Relaxed structures from a DFT study of an adlayer of CH3O on N-terminated ε-TaN(10-11)

They can include metastable forms and reference structures, such as a clean host or a free molecule. Learned potentials proposed many of the starting structures, and made any amorphous part.

A slab (C13H39N48O13Ta48), relaxed in rev-vdW-DF2 with the first 56 atoms held:
161
Lattice="10.7408 0 0 0 10.4199 0 0 0 27.5" pbc="T T F"
N 3.712 1.023 6
N 9.083 3.628 6
N 3.712 6.233 6
N 9.083 8.838 6
Ta 5.541 0 6.553
Ta 0.17 2.605 6.553
Ta 5.541 5.21 6.553
Ta 0.17 7.815 6.553
Ta 2.224 0 6.961
N 7.594 0.559 6.961
Ta 7.594 2.605 6.961
N 2.224 3.164 6.961
Ta 2.224 5.21 6.961
N 7.594 5.769 6.961
Ta 7.594 7.815 6.961
N 2.224 8.374 6.961
Ta 9.648 0 7.369
Ta 4.277 2.605 7.369
Ta 9.648 5.21 7.369
Ta 4.277 7.815 7.369
N 0.735 1.023 7.922
N 6.106 3.628 7.922
N 0.735 6.233 7.922
N 6.106 8.838 7.922
N 5.292 1.023 8.447
N 10.662 3.628 8.447
N 5.292 6.233 8.447
N 10.662 8.838 8.447
Ta 7.12 0 9
Ta 1.75 2.605 9
Ta 7.12 5.21 9
Ta 1.75 7.815 9
Ta 3.803 0 9.408
N 9.174 0.559 9.408
Ta 9.174 2.605 9.408
N 3.803 3.164 9.408
Ta 3.803 5.21 9.408
N 9.174 5.769 9.408
Ta 9.174 7.815 9.408
N 3.803 8.374 9.408
Ta 0.486 0 9.816
Ta 5.857 2.605 9.816
Ta 0.486 5.21 9.816
Ta 5.857 7.815 9.816
N 2.315 1.023 10.369
N 7.685 3.628 10.369
N 2.315 6.233 10.369
N 7.685 8.838 10.369
N 6.872 1.023 10.894
N 1.501 3.628 10.894
N 6.872 6.233 10.894
N 1.501 8.838 10.894
Ta 8.7 0 11.447
Ta 3.33 2.605 11.447
Ta 8.7 5.21 11.447
Ta 3.33 7.815 11.447
N 0.025 0.567 11.826
Ta 0.001 2.608 11.835
Ta 5.382 5.232 11.845
N 0.035 5.76 11.828
Ta 10.729 7.809 11.821
N 5.378 8.364 11.831
Ta 5.373 10.404 11.818
N 5.386 3.197 11.884
Ta 7.474 7.797 12.249
Ta 7.433 2.616 12.299
Ta 2.092 5.204 12.273
Ta 2.093 10.414 12.267
N 3.899 0.997 12.794
N 9.236 3.617 12.811
N 3.868 6.224 12.799
N 9.264 8.855 12.79
N 8.509 6.242 13.328
N 8.461 0.972 13.367
N 3.078 8.789 13.42
N 3.109 3.609 13.451
Ta 10.311 5.189 13.843
Ta 5.019 7.674 13.832
Ta 4.981 2.466 13.912
Ta 10.397 10.398 13.87
N 1.639 0.631 14.23
N 1.579 5.837 14.246
N 6.963 8.398 14.207
Ta 6.844 10.395 14.224
Ta 1.446 2.635 14.252
N 6.974 3.287 14.32
Ta 1.463 7.852 14.316
Ta 8.954 2.54 14.748
Ta 8.947 7.832 14.714
N 5.41 5.801 14.808
Ta 3.604 10.364 14.813
Ta 3.467 5.171 14.957
N 5.316 0.89 15.09
N 10.613 3.575 15.058
N 10.65 8.81 15.09
O 9.746 6.15 15.589
O 4.58 8.644 15.589
O 10.118 1.016 15.678
O 7.741 0.955 15.808
O 4.722 3.497 15.788
O 2.218 3.757 15.915
Ta 6.538 4.534 15.94
O 2.11 7.94 16.129
H 1.181 1.631 16.537
O 8.353 3.518 16.504
O 8.393 8.518 16.507
H 3.396 2.163 16.554
H 0.802 6.016 16.565
O 3.075 0.14 16.706
C 0.303 1.001 16.736
H 6.347 8.735 16.68
O 3.477 5.823 16.807
O 7.342 6.068 16.791
C 10.488 6.168 16.794
C 5.291 8.45 16.799
H 0.674 10.399 16.845
C 4.248 2.72 16.909
H 0.539 3.739 17.033
H 5.265 7.383 17.021
C 7.202 1.034 17.104
H 5.021 2.013 17.195
C 1.611 3.829 17.191
H 6.457 0.246 17.274
H 6.733 2.007 17.259
H 10.357 7.134 17.274
H 9.441 10.02 17.423
H 10.132 5.375 17.45
C 1.866 8.123 17.477
H 1.02 8.813 17.637
H 4.818 9.019 17.606
H 10.571 1.349 17.67
H 3.99 3.396 17.721
H 1.83 4.783 17.669
C 8.96 9.068 17.653
H 8.002 0.917 17.846
H 1.96 3.016 17.847
H 9.924 3.257 17.827
C 8.857 3.49 17.831
O 6.168 4.045 17.81
H 1.62 7.17 17.972
H 2.757 8.521 17.97
C 3.068 0.382 18.076
C 3.877 5.884 18.144
C 7.466 6.511 18.118
H 9.715 8.424 18.14
H 4.961 5.759 18.245
H 3.15 1.455 18.318
H 8.698 4.455 18.321
H 6.966 7.479 18.257
H 8.348 2.724 18.428
H 8.521 6.647 18.392
H 8.176 9.246 18.414
H 2.128 0.036 18.541
H 3.608 6.85 18.594
H 3.904 10.301 18.605
H 3.392 5.097 18.756
H 7.015 5.79 18.815
H 5.876 2.469 19.131
C 6.022 3.567 19.109
H 5.145 4.026 19.603
H 6.907 3.795 19.73

A slab (C14H42N48O14Ta48), relaxed in rev-vdW-DF2 with the first 56 atoms held:
166
Lattice="10.7408 0 0 0 10.4199 0 0 0 27.5" pbc="T T F"
N 3.712 1.023 6
N 9.083 3.628 6
N 3.712 6.233 6
N 9.083 8.838 6
Ta 5.541 0 6.553
Ta 0.17 2.605 6.553
Ta 5.541 5.21 6.553
Ta 0.17 7.815 6.553
Ta 2.224 0 6.961
N 7.594 0.559 6.961
Ta 7.594 2.605 6.961
N 2.224 3.164 6.961
Ta 2.224 5.21 6.961
N 7.594 5.769 6.961
Ta 7.594 7.815 6.961
N 2.224 8.374 6.961
Ta 9.648 0 7.369
Ta 4.277 2.605 7.369
Ta 9.648 5.21 7.369
Ta 4.277 7.815 7.369
N 0.735 1.023 7.922
N 6.106 3.628 7.922
N 0.735 6.233 7.922
N 6.106 8.838 7.922
N 5.292 1.023 8.447
N 10.662 3.628 8.447
N 5.292 6.233 8.447
N 10.662 8.838 8.447
Ta 7.12 0 9
Ta 1.75 2.605 9
Ta 7.12 5.21 9
Ta 1.75 7.815 9
Ta 3.803 0 9.408
N 9.174 0.559 9.408
Ta 9.174 2.605 9.408
N 3.803 3.164 9.408
Ta 3.803 5.21 9.408
N 9.174 5.769 9.408
Ta 9.174 7.815 9.408
N 3.803 8.374 9.408
Ta 0.486 0 9.816
Ta 5.857 2.605 9.816
Ta 0.486 5.21 9.816
Ta 5.857 7.815 9.816
N 2.315 1.023 10.369
N 7.685 3.628 10.369
N 2.315 6.233 10.369
N 7.685 8.838 10.369
N 6.872 1.023 10.894
N 1.501 3.628 10.894
N 6.872 6.233 10.894
N 1.501 8.838 10.894
Ta 8.7 0 11.447
Ta 3.33 2.605 11.447
Ta 8.7 5.21 11.447
Ta 3.33 7.815 11.447
Ta 10.733 2.627 11.804
N 5.396 3.148 11.831
Ta 5.365 5.197 11.827
Ta 10.733 7.837 11.804
N 5.396 8.358 11.831
Ta 5.365 10.407 11.827
N 0.011 0.599 11.861
N 0.011 5.809 11.861
Ta 7.468 2.587 12.258
Ta 2.074 5.197 12.279
Ta 7.468 7.797 12.258
Ta 2.074 10.407 12.279
N 3.873 1.009 12.8
N 9.249 3.613 12.773
N 3.873 6.219 12.8
N 9.249 8.823 12.773
N 8.495 1.004 13.419
N 3.111 3.589 13.373
N 8.495 6.214 13.418
N 3.11 8.799 13.374
Ta 4.96 2.546 13.846
Ta 4.961 7.756 13.847
Ta 10.36 5.058 13.858
Ta 10.36 10.268 13.858
N 1.585 0.7 14.241
N 6.949 3.192 14.218
Ta 6.856 5.196 14.206
N 1.584 5.91 14.24
N 6.949 8.401 14.218
Ta 6.856 10.406 14.207
Ta 3.551 5.139 14.694
Ta 3.552 10.348 14.694
Ta 8.813 2.539 14.935
N 10.708 3.336 14.858
Ta 8.813 7.748 14.934
N 10.709 8.545 14.856
N 5.282 0.894 15.032
N 5.282 6.104 15.032
O 4.611 3.56 15.638
O 4.613 8.77 15.639
O 10.247 0.954 15.73
Ta 1.236 2.122 15.717
O 10.247 6.164 15.73
Ta 1.236 7.332 15.716
O 7.703 0.941 15.891
O 7.703 6.151 15.889
O 2.202 3.859 16.253
H 6.53 4.053 16.317
O 2.203 9.068 16.251
H 6.532 9.264 16.317
O 3.021 1.222 16.351
O 3.021 6.432 16.352
C 5.607 3.564 16.635
C 5.609 8.774 16.635
H 9.195 4.726 16.66
H 9.194 9.936 16.66
H 5.871 2.534 16.838
O 8.595 3.064 16.836
H 5.875 7.744 16.838
O 8.595 8.273 16.836
C 9.983 0.197 16.916
C 9.982 5.408 16.917
H 6.085 0.639 17.07
H 6.083 5.854 17.068
C 7.147 0.83 17.183
H 0.137 4.843 17.182
C 7.147 6.036 17.182
H 0.138 10.049 17.178
H 4.635 0.959 17.606
C 3.703 1.523 17.551
O 0.792 2.085 17.633
H 3.928 2.578 17.608
H 5.251 4.06 17.552
C 2.406 4.24 17.606
H 4.633 6.161 17.61
C 3.704 6.731 17.551
O 0.792 7.297 17.632
H 3.936 7.785 17.606
H 5.254 9.269 17.552
C 2.411 9.448 17.604
H 7.605 0.004 17.737
H 9.685 0.867 17.716
H 7.6 5.204 17.73
H 9.681 6.08 17.715
H 7.268 1.736 17.763
H 3.456 4.483 17.786
H 1.809 5.123 17.85
H 7.275 6.938 17.767
H 3.46 9.694 17.78
H 1.811 10.329 17.851
C 8.712 3.163 18.215
C 8.706 8.374 18.215
H 2.132 3.449 18.297
H 2.141 8.655 18.295
H 3.102 1.252 18.425
H 3.099 6.467 18.425
H 9.503 3.875 18.514
H 9.49 9.093 18.517
H 8.957 2.203 18.697
H 7.763 3.512 18.675
H 8.956 7.417 18.7
H 7.752 8.718 18.67
C 0.745 1.849 19.007
C 0.742 7.065 19.006
H 0.194 0.92 19.249
H 0.181 6.142 19.251
H 1.747 1.753 19.461
H 0.24 2.684 19.524
H 1.743 6.961 19.461
H 0.245 7.907 19.521

A slab (C14H42N48O14Ta48), relaxed in rev-vdW-DF2 with the first 56 atoms held:
166
Lattice="10.7408 0 0 0 10.4199 0 0 0 27.5" pbc="T T F"
N 3.712 1.023 6
N 9.083 3.628 6
N 3.712 6.233 6
N 9.083 8.838 6
Ta 5.541 0 6.553
Ta 0.17 2.605 6.553
Ta 5.541 5.21 6.553
Ta 0.17 7.815 6.553
Ta 2.224 0 6.961
N 7.594 0.559 6.961
Ta 7.594 2.605 6.961
N 2.224 3.164 6.961
Ta 2.224 5.21 6.961
N 7.594 5.769 6.961
Ta 7.594 7.815 6.961
N 2.224 8.374 6.961
Ta 9.648 0 7.369
Ta 4.277 2.605 7.369
Ta 9.648 5.21 7.369
Ta 4.277 7.815 7.369
N 0.735 1.023 7.922
N 6.106 3.628 7.922
N 0.735 6.233 7.922
N 6.106 8.838 7.922
N 5.292 1.023 8.447
N 10.662 3.628 8.447
N 5.292 6.233 8.447
N 10.662 8.838 8.447
Ta 7.12 0 9
Ta 1.75 2.605 9
Ta 7.12 5.21 9
Ta 1.75 7.815 9
Ta 3.803 0 9.408
N 9.174 0.559 9.408
Ta 9.174 2.605 9.408
N 3.803 3.164 9.408
Ta 3.803 5.21 9.408
N 9.174 5.769 9.408
Ta 9.174 7.815 9.408
N 3.803 8.374 9.408
Ta 0.486 0 9.816
Ta 5.857 2.605 9.816
Ta 0.486 5.21 9.816
Ta 5.857 7.815 9.816
N 2.315 1.023 10.369
N 7.685 3.628 10.369
N 2.315 6.233 10.369
N 7.685 8.838 10.369
N 6.872 1.023 10.894
N 1.501 3.628 10.894
N 6.872 6.233 10.894
N 1.501 8.838 10.894
Ta 8.7 0 11.447
Ta 3.33 2.605 11.447
Ta 8.7 5.21 11.447
Ta 3.33 7.815 11.447
N 0.037 0.574 11.828
Ta 10.735 2.611 11.839
N 0.037 5.785 11.828
Ta 10.735 7.821 11.839
Ta 5.399 0.016 11.87
N 5.399 3.181 11.887
Ta 5.399 5.226 11.87
N 5.399 8.391 11.887
Ta 7.482 2.599 12.245
Ta 2.049 5.191 12.247
Ta 7.482 7.809 12.246
Ta 2.048 10.401 12.247
N 3.842 0.995 12.751
N 9.28 3.656 12.818
N 3.842 6.205 12.751
N 9.28 8.866 12.819
N 8.522 1.047 13.26
N 8.521 6.257 13.26
N 3.028 3.506 13.427
N 3.028 8.716 13.426
Ta 5.034 2.446 13.844
Ta 5.034 7.656 13.844
Ta 10.344 5.192 13.864
Ta 10.344 10.402 13.864
N 1.539 0.662 14.21
N 1.539 5.871 14.209
N 6.958 3.12 14.276
N 6.958 8.329 14.276
N 5.643 0.525 14.481
N 5.643 5.735 14.482
Ta 8.917 2.562 14.64
Ta 3.678 5.071 14.56
Ta 8.917 7.772 14.64
Ta 3.678 10.281 14.56
Ta 1.549 2.603 14.845
Ta 1.55 7.813 14.844
N 10.61 3.574 15.188
N 10.61 8.784 15.188
O 3.652 1.827 15.403
O 3.652 7.037 15.404
O 9.392 0.796 15.566
O 9.394 6.005 15.566
Ta 6.455 4.479 15.754
Ta 6.456 9.69 15.753
O 2.648 4.191 16.035
O 2.648 9.4 16.035
O 8.134 3.306 16.5
O 8.135 8.518 16.499
C 4.227 1.663 16.704
H 5.266 1.968 16.661
C 4.226 6.873 16.705
H 5.266 7.175 16.661
O 1.502 1.938 16.771
O 1.502 7.148 16.77
C 9.866 0.809 16.898
C 9.867 6.017 16.898
H 10.696 0.108 16.959
H 4.199 0.612 17.009
O 7.088 0.615 17.032
H 10.697 5.316 16.959
H 4.195 5.822 17.011
O 7.09 5.826 17.029
H 10.205 1.809 17.111
H 10.206 7.017 17.114
O 5.292 4.005 17.276
O 5.291 9.214 17.273
H 3.677 2.269 17.417
C 2.336 4.425 17.385
H 3.678 7.481 17.417
C 2.335 9.636 17.384
H 1.257 4.334 17.53
H 1.256 9.546 17.529
H 9.048 0.541 17.557
H 9.811 3.728 17.64
H 9.049 5.748 17.556
H 9.812 8.939 17.638
H 2.639 0.216 17.672
H 2.639 5.424 17.674
C 8.762 3.447 17.772
C 8.764 8.658 17.771
H 2.843 3.71 18.035
H 2.842 8.921 18.035
C 1.299 1.937 18.151
H 6.809 2.27 18.181
C 1.3 7.148 18.15
H 6.812 7.48 18.182
C 6.755 1.185 18.259
H 8.729 2.509 18.332
C 6.758 6.395 18.258
H 8.731 7.72 18.33
H 8.242 4.213 18.36
H 8.245 9.425 18.359
H 0.804 1.012 18.498
H 0.677 2.775 18.515
H 0.805 6.223 18.499
H 0.679 7.986 18.515
H 5.74 0.935 18.591
H 5.743 6.146 18.589
H 2.253 1.988 18.713
C 5.231 3.916 18.672
H 2.255 7.198 18.712
C 5.231 9.126 18.67
H 4.808 2.937 18.967
H 4.811 8.145 18.965
H 7.458 0.864 19.06
H 4.56 4.688 19.093
H 7.46 6.072 19.057
H 4.558 9.895 19.091
H 6.211 4.016 19.171
H 6.211 9.228 19.168

A slab (C14H42N48O14Ta48), relaxed in rev-vdW-DF2 with the first 56 atoms held:
166
Lattice="10.7408 0 0 0 10.4199 0 0 0 27.5" pbc="T T F"
N 3.712 1.023 6
N 9.083 3.628 6
N 3.712 6.233 6
N 9.083 8.838 6
Ta 5.541 0 6.553
Ta 0.17 2.605 6.553
Ta 5.541 5.21 6.553
Ta 0.17 7.815 6.553
Ta 2.224 0 6.961
N 7.594 0.559 6.961
Ta 7.594 2.605 6.961
N 2.224 3.164 6.961
Ta 2.224 5.21 6.961
N 7.594 5.769 6.961
Ta 7.594 7.815 6.961
N 2.224 8.374 6.961
Ta 9.648 0 7.369
Ta 4.277 2.605 7.369
Ta 9.648 5.21 7.369
Ta 4.277 7.815 7.369
N 0.735 1.023 7.922
N 6.106 3.628 7.922
N 0.735 6.233 7.922
N 6.106 8.838 7.922
N 5.292 1.023 8.447
N 10.662 3.628 8.447
N 5.292 6.233 8.447
N 10.662 8.838 8.447
Ta 7.12 0 9
Ta 1.75 2.605 9
Ta 7.12 5.21 9
Ta 1.75 7.815 9
Ta 3.803 0 9.408
N 9.174 0.559 9.408
Ta 9.174 2.605 9.408
N 3.803 3.164 9.408
Ta 3.803 5.21 9.408
N 9.174 5.769 9.408
Ta 9.174 7.815 9.408
N 3.803 8.374 9.408
Ta 0.486 0 9.816
Ta 5.857 2.605 9.816
Ta 0.486 5.21 9.816
Ta 5.857 7.815 9.816
N 2.315 1.023 10.369
N 7.685 3.628 10.369
N 2.315 6.233 10.369
N 7.685 8.838 10.369
N 6.872 1.023 10.894
N 1.501 3.628 10.894
N 6.872 6.233 10.894
N 1.501 8.838 10.894
Ta 8.7 0 11.447
Ta 3.33 2.605 11.447
Ta 8.7 5.21 11.447
Ta 3.33 7.815 11.447
N 0.039 0.563 11.826
Ta 10.737 2.591 11.773
N 0.002 5.794 11.843
Ta 0.007 7.819 11.837
Ta 5.403 0.004 11.857
N 5.398 3.196 11.916
Ta 5.392 5.233 11.906
N 5.407 8.379 11.868
Ta 7.499 2.584 12.22
Ta 7.469 7.832 12.244
Ta 2.022 5.21 12.258
Ta 2.068 10.401 12.254
N 3.789 6.225 12.743
N 3.89 1.017 12.767
N 9.313 3.628 12.75
N 9.269 8.841 12.807
N 8.563 1.04 13.302
N 8.355 6.133 13.434
N 3.033 8.714 13.427
N 3.02 3.447 13.54
Ta 4.996 7.702 13.815
Ta 5.07 2.426 13.939
Ta 10.291 5.176 13.861
Ta 10.332 10.387 13.867
N 5.691 5.73 14.08
N 1.524 0.783 14.171
N 7.026 3.183 14.152
N 1.585 5.862 14.243
N 6.948 8.348 14.271
Ta 3.682 5.128 14.539
Ta 3.764 10.304 14.532
N 5.718 0.6 14.554
Ta 8.945 2.595 14.643
Ta 8.938 7.822 14.644
Ta 1.554 7.825 14.774
N 10.714 3.529 15.045
Ta 1.639 2.579 15.056
Ta 7.29 4.99 15.075
N 10.633 8.813 15.145
O 3.72 6.977 15.505
O 9.719 0.936 15.641
O 3.66 1.688 15.646
O 5.165 3.929 15.625
O 9.306 6.009 15.655
Ta 6.473 9.668 15.769
O 2.636 9.358 15.919
O 2.652 4.17 16.055
O 8.179 3.373 16.412
O 8.183 8.57 16.481
O 1.382 7.329 16.765
O 7.101 0.799 16.936
C 4.237 1.287 16.902
H 5.256 1.64 16.926
O 6.942 5.795 16.883
H 5.2 6.985 16.917
C 4.115 7.092 16.871
H 10.255 9.843 16.857
H 4.273 0.193 16.987
C 9.886 0.441 16.963
O 1.379 2.155 16.977
C 5.014 3.885 17.043
H 1.917 5.747 17.041
C 9.781 6.035 17.002
H 2.079 0.483 17.103
H 10.64 5.379 17.067
C 2.102 4.702 17.241
H 10.072 7.047 17.227
H 3.813 8.072 17.213
C 2.136 9.829 17.153
H 4.127 3.347 17.342
H 1.135 9.453 17.302
H 8.915 0.44 17.434
H 10.021 3.536 17.355
H 4.922 4.901 17.411
H 10.59 1.047 17.511
H 5.907 3.414 17.454
H 1.158 4.214 17.471
H 3.624 6.33 17.478
O 5.755 9.066 17.483
C 8.977 3.301 17.591
H 3.647 1.66 17.741
H 8.989 5.708 17.66
C 8.436 8.543 17.878
H 8.943 2.289 17.992
H 2.776 9.508 17.99
H 2.783 4.563 18.099
H 9.508 8.555 18.101
C 1.284 7.382 18.154
C 6.896 1.142 18.276
C 6.822 5.655 18.271
H 7.985 7.653 18.317
C 1.433 2.181 18.374
H 6.892 2.236 18.406
H 8.608 3.979 18.37
H 7.987 9.415 18.354
H 0.587 8.156 18.525
H 6.695 4.614 18.604
H 5.949 6.222 18.646
H 0.918 6.421 18.572
H 2.257 7.578 18.642
H 5.943 0.771 18.681
H 1.379 1.155 18.787
H 2.359 2.637 18.766
H 0.587 2.747 18.808
H 7.698 6.041 18.821
C 5.356 8.929 18.803
H 7.698 0.763 18.947
H 4.887 7.942 18.981
H 4.61 9.693 19.102
H 6.212 9.01 19.498
